Relaxed structures from a DFT study of interstitial Ti at the Frank partial of interstitial type in Si (Fd-3m)

They can include metastable forms and reference structures, such as a clean host or a free molecule. Learned potentials proposed many of the starting structures, and made any amorphous part.

The defect in the dipole's cell (Si624Ti, charge +2, net moment 1.2 μB), relaxed in r2SCAN:
625
Lattice="20.0514 -20.3168 -0.0005 20.2121 20.3168 -0.0013 0 0 15.3992" pbc="T T T"
Si 25.355 -12.397 0.016
Si 25.372 -10.054 0.046
Si 18.651 -9.758 0.016
Si 14.121 -9.162 0.005
Si 20.902 -9.006 0.032
Si 14.14 -6.77 0.039
Si 23.3 5.95 0.027
Si 18.801 9.016 0.028
Si 21.045 9.777 0.003
Si 14.35 12.374 0.022
Si 27.658 -9.54 0.085
Si 27.665 -7.162 0.092
Si 20.932 -6.654 0.064
Si 29.95 -6.675 0.083
Si 23.213 -5.963 0.078
Si 16.375 -5.901 0.058
Si 29.963 -4.321 0.14
Si 23.257 -3.583 0.108
Si 16.386 -3.522 0.103
Si 25.551 -2.869 0.128
Si 11.806 -2.813 0.113
Si 18.662 -2.74 0.104
Si 18.671 -0.368 0.147
Si 20.921 0.389 0.117
Si 21.001 2.761 0.084
Si 27.781 3.046 0.07
Si 16.446 3.595 0.116
Si 23.264 3.571 0.058
Si 16.494 5.969 0.082
Si 9.776 6.551 0.121
Si 18.77 6.666 0.057
Si 12.047 7.116 0.104
Si 12.047 9.492 0.087
Si 14.331 10.031 0.051
Si 25.377 -0.438 0.169
Si 14.162 2.882 0.151
Si 9.757 4.154 0.169
Si 14.176 0.464 0.262
Si 11.916 -0.3 0.417
Si 27.437 0.667 0.579
Si 8.305 -1.337 1.475
Si 6.018 -1.133 1.605
Si 33.73 -1.158 1.75
Ti 29.289 -0.636 1.738
Si 5.956 1.129 1.667
Si 33.596 1.102 1.718
Si 31.28 1.302 1.665
Si 22.094 18.353 1.745
Si 19.744 -19.146 1.775
Si 6.39 -4.759 1.842
Si 8.51 -3.632 1.839
Si 35.854 -1.963 1.787
Si 3.846 1.961 1.752
Si 37.806 1.978 1.768
Si 22.137 16.012 1.84
Si 19.947 19.16 1.771
Si 24.113 -16.055 1.877
Si 17.557 -15.996 1.856
Si 19.752 -15.198 1.868
Si 26.439 -13.252 1.941
Si 13.071 -13.211 1.878
Si 19.754 -12.866 1.903
Si 15.259 -12.236 1.897
Si 21.99 -12.136 1.92
Si 15.274 -9.875 1.927
Si 10.814 -9.554 1.891
Si 17.504 -9.019 1.944
Si 10.862 -7.18 1.886
Si 33.349 -4.772 1.92
Si 35.637 -4.268 1.886
Si 31.15 3.65 1.86
Si 26.595 3.86 1.938
Si 6.36 4.74 1.901
Si 33.291 4.77 1.856
Si 26.653 6.232 1.91
Si 28.83 7.266 1.881
Si 22.19 9.047 1.932
Si 28.887 9.635 1.884
Si 24.414 9.915 1.912
Si 17.715 12.143 1.92
Si 24.43 12.267 1.883
Si 19.946 12.883 1.896
Si 26.617 13.233 1.864
Si 19.944 15.213 1.862
Si 28.743 -10.453 2.016
Si 22.019 -9.799 1.953
Si 24.298 -9.172 1.972
Si 31.02 -7.549 2.023
Si 24.335 -6.803 1.996
Si 17.525 -6.658 1.979
Si 26.622 -6.182 2.011
Si 12.986 -6.027 1.967
Si 19.788 -5.882 1.991
Si 26.719 -3.76 2.022
Si 12.974 -3.593 2.028
Si 19.819 -3.52 2.026
Si 29.054 -3.205 2.044
Si 22.105 -2.781 2.031
Si 15.235 -2.74 2.037
Si 22.016 -0.406 2.046
Si 24.226 0.395 2.046
Si 17.586 2.795 2.044
Si 24.403 2.806 1.986
Si 19.868 3.534 2.018
Si 19.908 5.896 1.985
Si 13.11 6.189 2.034
Si 22.163 6.688 1.962
Si 15.39 6.812 2.006
Si 8.695 7.485 2.031
Si 15.416 9.173 1.977
Si 17.689 9.809 1.952
Si 10.969 10.4 2.017
Si 13.269 13.22 1.951
Si 17.565 0.42 2.099
Si 10.789 3.149 2.128
Si 13.071 3.785 2.068
Si 15.303 -0.346 2.161
Si 10.878 0.714 2.419
Si 27.46 0.833 3.149
Si 8.828 -0.068 3.339
Si 5.038 -1.922 3.551
Si 7.154 1.596 3.586
Si 34.643 1.93 3.622
Si 20.756 -18.338 3.701
Si 32.606 -1.646 3.707
Si 2.883 -1.153 3.66
Si 36.86 -1.15 3.701
Si 30.985 0.071 3.68
Si 2.844 1.16 3.678
Si 36.804 1.164 3.682
Si 18.946 18.349 3.702
Si 20.826 -15.996 3.788
Si 23.044 -15.257 3.805
Si 16.46 -15.228 3.784
Si 16.43 -12.904 3.817
Si 23.076 -12.944 3.841
Si 18.645 -12.093 3.831
Si 11.962 -10.213 3.818
Si 9.714 -6.532 3.803
Si 5.187 -4.211 3.758
Si 9.734 -4.144 3.788
Si 27.797 3.115 3.802
Si 7.439 3.882 3.822
Si 29.956 4.238 3.785
Si 34.501 4.226 3.773
Si 29.988 6.615 3.8
Si 32.128 7.743 3.803
Si 27.74 10.27 3.817
Si 21.055 12.116 3.824
Si 27.789 12.632 3.796
Si 16.627 12.942 3.843
Si 23.264 12.932 3.807
Si 16.658 15.256 3.81
Si 23.23 15.252 3.771
Si 18.87 16.007 3.784
Si 25.358 -12.391 3.865
Si 25.376 -10.047 3.895
Si 18.658 -9.75 3.865
Si 27.662 -9.524 3.933
Si 14.124 -9.157 3.854
Si 20.909 -8.997 3.88
Si 27.671 -7.14 3.938
Si 14.143 -6.767 3.888
Si 20.946 -6.642 3.91
Si 16.379 -5.898 3.908
Si 23.232 -5.946 3.92
Si 32.271 -3.932 3.854
Si 23.303 -3.559 3.941
Si 25.616 -2.829 3.933
Si 25.495 -0.378 3.881
Si 21.019 2.758 3.946
Si 23.286 3.561 3.929
Si 23.313 5.94 3.891
Si 16.494 5.97 3.934
Si 18.771 6.667 3.91
Si 25.534 6.848 3.883
Si 18.801 9.016 3.879
Si 25.568 9.228 3.85
Si 12.046 9.494 3.941
Si 21.045 9.777 3.857
Si 14.331 10.031 3.903
Si 14.351 12.372 3.876
Si 29.952 -6.617 3.966
Si 29.962 -4.24 3.989
Si 16.392 -3.519 3.954
Si 11.806 -2.813 3.964
Si 18.671 -2.738 3.956
Si 18.703 -0.366 4.019
Si 20.971 0.386 4.004
Si 14.163 2.883 4.002
Si 16.448 3.596 3.97
Si 9.755 4.155 4.02
Si 9.775 6.551 3.971
Si 12.045 7.117 3.956
Si 14.176 0.465 4.114
Si 28.833 -0.755 4.154
Si 11.915 -0.3 4.269
Si 8.3 -1.337 5.325
Si 6.012 -1.132 5.454
Si 5.95 1.13 5.517
Si 31.511 1.417 5.533
Si 19.744 -19.143 5.624
Si 35.908 -1.974 5.64
Si 33.813 -1.132 5.611
Si 33.773 1.135 5.577
Si 3.84 1.962 5.603
Si 37.807 1.981 5.619
Si 22.093 18.356 5.596
Si 19.945 19.163 5.625
Si 24.112 -16.055 5.727
Si 17.554 -15.994 5.706
Si 19.75 -15.199 5.717
Si 13.086 -13.191 5.728
Si 15.27 -12.222 5.746
Si 10.814 -9.566 5.744
Si 10.863 -7.188 5.738
Si 6.389 -4.758 5.692
Si 35.649 -4.27 5.739
Si 8.508 -3.631 5.689
Si 31.178 3.706 5.703
Si 6.358 4.742 5.75
Si 33.308 4.802 5.704
Si 28.836 7.234 5.742
Si 28.889 9.611 5.741
Si 24.43 12.268 5.738
Si 19.945 12.884 5.746
Si 26.616 13.234 5.717
Si 19.944 15.214 5.712
Si 22.135 16.016 5.69
Si 26.439 -13.249 5.79
Si 19.753 -12.868 5.752
Si 21.988 -12.139 5.768
Si 15.282 -9.865 5.776
Si 22.015 -9.803 5.802
Si 24.292 -9.178 5.821
Si 17.512 -9.011 5.793
Si 24.322 -6.813 5.846
Si 17.535 -6.649 5.827
Si 12.986 -6.03 5.817
Si 19.801 -5.873 5.838
Si 33.358 -4.769 5.776
Si 24.464 2.782 5.846
Si 26.709 3.649 5.839
Si 19.912 5.895 5.837
Si 26.711 6.085 5.795
Si 22.169 6.682 5.818
Si 22.192 9.043 5.785
Si 15.416 9.173 5.828
Si 17.688 9.81 5.802
Si 24.414 9.916 5.773
Si 17.715 12.144 5.77
Si 13.272 13.224 5.804
Si 28.743 -10.446 5.863
Si 31.023 -7.537 5.884
Si 26.603 -6.195 5.861
Si 26.65 -3.78 5.89
Si 12.975 -3.596 5.878
Si 19.842 -3.509 5.868
Si 22.141 -2.776 5.871
Si 15.236 -2.741 5.886
Si 22.187 -0.399 5.897
Si 24.478 0.39 5.903
Si 17.592 2.793 5.896
Si 19.876 3.532 5.871
Si 13.069 3.786 5.918
Si 13.109 6.188 5.884
Si 15.389 6.812 5.857
Si 8.694 7.49 5.88
Si 10.968 10.409 5.87
Si 28.968 -3.326 6.032
Si 15.305 -0.348 6.011
Si 17.569 0.418 5.951
Si 10.788 3.149 5.978
Si 10.875 0.714 6.268
Si 29.025 -0.965 6.483
Si 8.824 -0.067 7.188
Si 30.978 0.038 7.334
Si 5.035 -1.919 7.402
Si 7.149 1.597 7.435
Si 32.63 -1.624 7.53
Si 2.879 -1.15 7.513
Si 2.837 1.162 7.53
Si 34.707 1.946 7.513
Si 20.747 -18.338 7.558
Si 20.823 -15.996 7.639
Si 16.462 -15.223 7.636
Si 5.185 -4.208 7.607
Si 9.733 -4.146 7.636
Si 36.872 -1.149 7.569
Si 36.848 1.165 7.56
Si 34.504 4.237 7.628
Si 27.79 12.625 7.645
Si 23.228 15.256 7.62
Si 18.874 16.008 7.637
Si 18.955 18.349 7.563
Si 23.042 -15.258 7.655
Si 16.432 -12.901 7.669
Si 23.075 -12.944 7.691
Si 25.356 -12.392 7.715
Si 18.645 -12.094 7.681
Si 11.96 -10.227 7.67
Si 25.374 -10.048 7.745
Si 18.655 -9.753 7.715
Si 14.123 -9.162 7.704
Si 20.904 -9.005 7.73
Si 14.145 -6.77 7.738
Si 9.714 -6.536 7.652
Si 32.28 -3.91 7.698
Si 7.437 3.883 7.671
Si 29.96 4.18 7.654
Si 23.326 5.924 7.739
Si 29.984 6.572 7.659
Si 25.557 6.806 7.722
Si 32.124 7.725 7.656
Si 18.8 9.016 7.727
Si 25.579 9.2 7.692
Si 21.043 9.778 7.705
Si 27.741 10.261 7.666
Si 21.054 12.117 7.673
Si 14.352 12.373 7.727
Si 16.628 12.942 7.696
Si 23.261 12.938 7.655
Si 16.663 15.255 7.665
Si 27.661 -9.525 7.783
Si 27.666 -7.14 7.793
Si 20.935 -6.653 7.761
Si 29.953 -6.64 7.844
Si 23.216 -5.967 7.774
Si 16.381 -5.898 7.756
Si 23.264 -3.589 7.803
Si 16.398 -3.519 7.8
Si 25.553 -2.886 7.823
Si 11.806 -2.815 7.813
Si 18.681 -2.738 7.799
Si 18.738 -0.367 7.85
Si 21.026 0.38 7.826
Si 21.04 2.752 7.79
Si 27.905 2.828 7.76
Si 14.163 2.881 7.849
Si 23.313 3.543 7.777
Si 16.447 3.595 7.816
Si 16.494 5.969 7.782
Si 9.773 6.553 7.819
Si 18.77 6.667 7.757
Si 12.044 7.118 7.805
Si 12.046 9.495 7.791
Si 14.33 10.032 7.753
Si 29.983 -4.27 7.925
Si 25.553 -0.462 7.888
Si 9.753 4.156 7.868
Si 14.173 0.463 7.96
Si 11.913 -0.301 8.117
Si 27.812 0.292 8.099
Si 8.3 -1.337 9.173
Si 6.013 -1.131 9.303
Si 31.42 1.337 9.3
Si 5.947 1.13 9.367
Si 33.703 1.132 9.396
Si 19.752 -19.143 9.495
Si 6.389 -4.759 9.54
Si 8.508 -3.632 9.537
Si 35.888 -1.968 9.498
Si 33.788 -1.13 9.461
Si 3.836 1.961 9.456
Si 37.818 1.982 9.499
Si 22.135 16.02 9.539
Si 22.093 18.359 9.453
Si 19.946 19.163 9.487
Si 24.111 -16.055 9.577
Si 17.552 -15.993 9.56
Si 19.749 -15.199 9.569
Si 26.438 -13.251 9.64
Si 13.08 -13.207 9.58
Si 19.752 -12.869 9.604
Si 15.264 -12.23 9.597
Si 21.987 -12.141 9.62
Si 15.277 -9.872 9.627
Si 10.813 -9.571 9.593
Si 17.506 -9.017 9.643
Si 10.864 -7.191 9.586
Si 33.356 -4.763 9.619
Si 35.648 -4.268 9.59
Si 31.184 3.646 9.556
Si 6.358 4.741 9.6
Si 33.301 4.782 9.563
Si 26.718 6.052 9.645
Si 28.836 7.22 9.591
Si 22.192 9.041 9.628
Si 28.889 9.601 9.59
Si 17.688 9.809 9.65
Si 24.415 9.911 9.605
Si 17.716 12.143 9.62
Si 24.43 12.266 9.578
Si 19.945 12.885 9.595
Si 26.616 13.233 9.563
Si 19.947 15.215 9.563
Si 28.742 -10.449 9.714
Si 22.012 -9.806 9.653
Si 24.289 -9.182 9.672
Si 31.024 -7.552 9.748
Si 24.316 -6.818 9.699
Si 17.528 -6.655 9.678
Si 26.599 -6.207 9.721
Si 12.986 -6.032 9.665
Si 19.791 -5.881 9.69
Si 12.976 -3.597 9.726
Si 19.826 -3.517 9.723
Si 22.115 -2.787 9.731
Si 15.238 -2.742 9.731
Si 17.592 2.792 9.738
Si 24.467 2.756 9.705
Si 19.877 3.529 9.709
Si 26.729 3.601 9.691
Si 19.912 5.893 9.68
Si 13.11 6.183 9.729
Si 22.169 6.68 9.656
Si 15.388 6.811 9.704
Si 8.693 7.488 9.729
Si 15.416 9.171 9.676
Si 10.97 10.397 9.726
Si 13.271 13.227 9.653
Si 26.634 -3.797 9.751
Si 28.918 -3.183 9.842
Si 22.143 -0.41 9.77
Si 15.311 -0.348 9.85
Si 17.578 0.416 9.78
Si 24.414 0.358 9.796
Si 10.787 3.148 9.825
Si 13.068 3.782 9.764
Si 10.874 0.714 10.115
Si 28.814 -0.734 10.192
Si 8.825 -0.067 11.036
Si 30.854 0.034 11.136
Si 5.04 -1.919 11.253
Si 7.152 1.596 11.283
Si 20.754 -18.338 11.422
Si 32.545 -1.617 11.35
Si 2.885 -1.151 11.367
Si 36.854 -1.15 11.424
Si 2.842 1.161 11.389
Si 36.792 1.164 11.411
Si 34.629 1.925 11.354
Si 18.941 18.349 11.42
Si 20.824 -15.996 11.49
Si 23.043 -15.258 11.505
Si 16.456 -15.231 11.491
Si 16.426 -12.908 11.52
Si 23.075 -12.945 11.542
Si 18.64 -12.099 11.532
Si 11.959 -10.23 11.52
Si 9.714 -6.535 11.499
Si 5.186 -4.208 11.456
Si 9.734 -4.146 11.483
Si 32.266 -3.91 11.537
Si 7.438 3.882 11.52
Si 29.954 4.162 11.499
Si 34.497 4.223 11.485
Si 29.987 6.559 11.508
Si 25.544 6.822 11.546
Si 32.121 7.72 11.505
Si 25.573 9.211 11.528
Si 21.042 9.779 11.549
Si 27.74 10.263 11.51
Si 21.054 12.118 11.52
Si 27.789 12.627 11.491
Si 16.63 12.94 11.545
Si 23.26 12.941 11.495
Si 16.664 15.254 11.512
Si 23.228 15.258 11.466
Si 18.874 16.007 11.486
Si 25.357 -12.393 11.566
Si 25.374 -10.049 11.596
Si 18.65 -9.758 11.566
Si 27.662 -9.53 11.636
Si 14.12 -9.165 11.554
Si 20.899 -9.01 11.581
Si 27.662 -7.146 11.646
Si 14.141 -6.773 11.588
Si 20.928 -6.659 11.613
Si 23.208 -5.973 11.628
Si 16.376 -5.901 11.607
Si 21.021 2.754 11.636
Si 23.292 3.549 11.611
Si 23.316 5.93 11.581
Si 16.492 5.969 11.629
Si 18.767 6.667 11.601
Si 18.799 9.016 11.574
Si 12.052 9.475 11.636
Si 14.332 10.028 11.6
Si 14.355 12.37 11.572
Si 29.935 -6.596 11.667
Si 29.953 -4.196 11.725
Si 23.249 -3.596 11.659
Si 16.389 -3.522 11.651
Si 25.537 -2.893 11.685
Si 11.807 -2.815 11.66
Si 18.667 -2.741 11.651
Si 18.702 -0.37 11.699
Si 20.97 0.381 11.674
Si 27.878 2.833 11.658
Si 14.161 2.881 11.696
Si 16.445 3.595 11.661
Si 9.754 4.153 11.718
Si 9.774 6.549 11.669
Si 12.047 7.104 11.653
Si 25.5 -0.469 11.777
Si 14.174 0.463 11.802
Si 11.914 -0.301 11.961
Si 27.746 0.296 12.066
Si 8.305 -1.335 13.023
Si 31.319 1.312 13.141
Si 6.019 -1.132 13.154
Si 5.958 1.129 13.219
Si 19.728 -19.145 13.342
Si 35.839 -1.964 13.34
Si 33.719 -1.141 13.291
Si 33.621 1.12 13.254
Si 3.849 1.962 13.306
Si 37.784 1.976 13.345
Si 22.095 18.355 13.302
Si 19.947 19.161 13.334
Si 24.113 -16.055 13.427
Si 17.552 -15.997 13.409
Si 19.749 -15.202 13.419
Si 13.073 -13.213 13.43
Si 15.259 -12.235 13.447
Si 10.812 -9.566 13.44
Si 10.861 -7.188 13.435
Si 6.39 -4.756 13.388
Si 35.643 -4.27 13.432
Si 8.51 -3.631 13.386
Si 31.159 3.637 13.416
Si 6.359 4.74 13.45
Si 33.29 4.771 13.416
Si 28.834 7.23 13.432
Si 28.888 9.609 13.435
Si 24.405 9.93 13.439
Si 24.426 12.278 13.419
Si 19.946 12.883 13.446
Si 26.615 13.237 13.408
Si 19.945 15.213 13.414
Si 22.136 16.014 13.391
Si 26.439 -13.252 13.49
Si 19.749 -12.871 13.454
Si 21.985 -12.142 13.47
Si 15.274 -9.876 13.477
Si 22.011 -9.807 13.503
Si 24.288 -9.184 13.523
Si 17.503 -9.02 13.494
Si 17.524 -6.658 13.529
Si 12.984 -6.031 13.515
Si 19.787 -5.883 13.541
Si 33.356 -4.772 13.455
Si 24.425 2.78 13.547
Si 26.661 3.696 13.503
Si 19.903 5.897 13.527
Si 26.688 6.117 13.479
Si 22.158 6.689 13.498
Si 22.187 9.048 13.474
Si 15.417 9.171 13.526
Si 17.69 9.808 13.5
Si 17.717 12.142 13.471
Si 13.27 13.219 13.492
Si 28.743 -10.455 13.563
Si 31.024 -7.565 13.554
Si 24.314 -6.819 13.551
Si 26.598 -6.211 13.574
Si 26.637 -3.799 13.602
Si 12.972 -3.597 13.576
Si 19.816 -3.52 13.575
Si 22.102 -2.787 13.583
Si 15.233 -2.742 13.583
Si 22.074 -0.409 13.611
Si 17.551 0.418 13.629
Si 24.314 0.381 13.619
Si 17.582 2.793 13.587
Si 19.863 3.535 13.555
Si 13.071 3.782 13.616
Si 13.111 6.183 13.583
Si 15.39 6.81 13.554
Si 8.695 7.484 13.579
Si 10.971 10.388 13.554
Si 28.933 -3.214 13.699
Si 15.294 -0.348 13.7
Si 10.789 3.148 13.676
Si 10.88 0.713 13.965
Si 28.749 -0.794 14.199
Si 8.831 -0.069 14.888
Si 30.853 -0.025 15.022
Si 5.043 -1.922 15.101
Si 7.159 1.595 15.135
Si 32.546 -1.673 15.227
Si 2.889 -1.153 15.213
Si 2.846 1.159 15.23
Si 34.582 1.917 15.205
Si 20.759 -18.339 15.256
Si 20.826 -15.997 15.339
Si 16.457 -15.234 15.338
Si 9.714 -6.53 15.348
Si 5.188 -4.211 15.307
Si 9.734 -4.142 15.334
Si 36.839 -1.153 15.257
Si 36.759 1.161 15.259
Si 29.942 4.202 15.349
Si 34.497 4.218 15.33
Si 27.788 12.636 15.338
Si 23.231 15.251 15.319
Si 18.868 16.007 15.335
Si 18.93 18.35 15.258
Si 23.044 -15.259 15.355
Si 16.425 -12.91 15.369
Si 23.074 -12.946 15.392
Si 18.64 -12.099 15.382
Si 11.959 -10.22 15.369
Si 32.26 -3.965 15.381
Si 7.44 3.883 15.371
Si 29.984 6.593 15.358
Si 25.51 6.884 15.375
Si 32.123 7.733 15.354
Si 25.556 9.252 15.365
Si 27.737 10.276 15.354
Si 21.056 12.116 15.372
Si 16.626 12.942 15.393
Si 23.265 12.931 15.351
Si 16.656 15.257 15.361
